CaAg3Ge (P4mm)

This crystal was modelled from CaPd3Ge (P4mm; itself a constructed crystal) by replacing Pd by Ag.

We optimised the atoms and lattice with plane-wave r2SCAN, keeping the symmetry. For comparison we relaxed it with the hybrid HSE06.

Computing times, on virtual CPUs of a shared AMD EPYC server
Method | k-points | One run
r2SCAN | 10×10×7 | 73 s on 1 CPU
r2SCAN+D3(BJ)-ATM | 10×10×7 | 49 s on 1 CPU
HSE06 | 8×8×6 | 79 s on 6 CPUs
One run is the wall time to compute the 5-atom cell from scratch, at fixed geometry with those k-points, plus any analysis of its bands, orbitals and charges, which differs between methods.

The plasma energy is the unscreened one, from the bands' slopes on the Fermi surface, which was sampled on a fine grid of its own, and not on the k-mesh. It is not the plasmon's energy, which is shifted by transitions between bands. Among metals that have been measured, Drude fits to optical data mostly come within 10% of such values for simple and noble metals. They are up to about 40% lower for transition metals and their compounds, and lower still for strongly correlated ones. The mean over directions is a root mean square. The resistivity is only the part that phonons cause in a perfect, ordered crystal, by the Boltzmann equation with harmonic phonons and no thermal expansion. In tests, half of 74 compounds measured 1.1 to 2 times r2SCAN's value, or 1.2 to 2.1 times PBEsol's, in part from their defects. A quarter measured more, carbides often several times as much, and a few about a third less than was computed. The mean over directions is the inverse of the mean conductivity, and is near a polycrystal's value. HSE06 tends to make a metal's bands too wide and its moments too large, so a GGA is often nearer to measurement.

The crystal is tetragonal (P4mm). Its primitive cell in extended XYZ format, in Å:
5
Lattice="4.2541 0 0 0 4.2541 0 0 0 5.8307" pbc="T T T"
Ca 0 0 5.469
Ge 2.127 2.127 4.281
Ag 2.127 2.127 0.96
Ag 2.127 0 2.751
Ag 0 2.127 2.751

Property | r2SCAN | HSE06
Formation energy (eV/atom) | −0.186 | −0.166
Volume per atom (Å³) | 21.10 | 21.65
Resistivity from phonons at 300 K (mean over directions), in μΩ cm | 27.0 | n/a
Drude plasma energy (mean over directions), in eV | 5.06 | n/a

It has no band gap in r2SCAN. It has none in HSE06 either.

At 0 K, r2SCAN finds no imaginary vibration in a supercell of 90 atoms.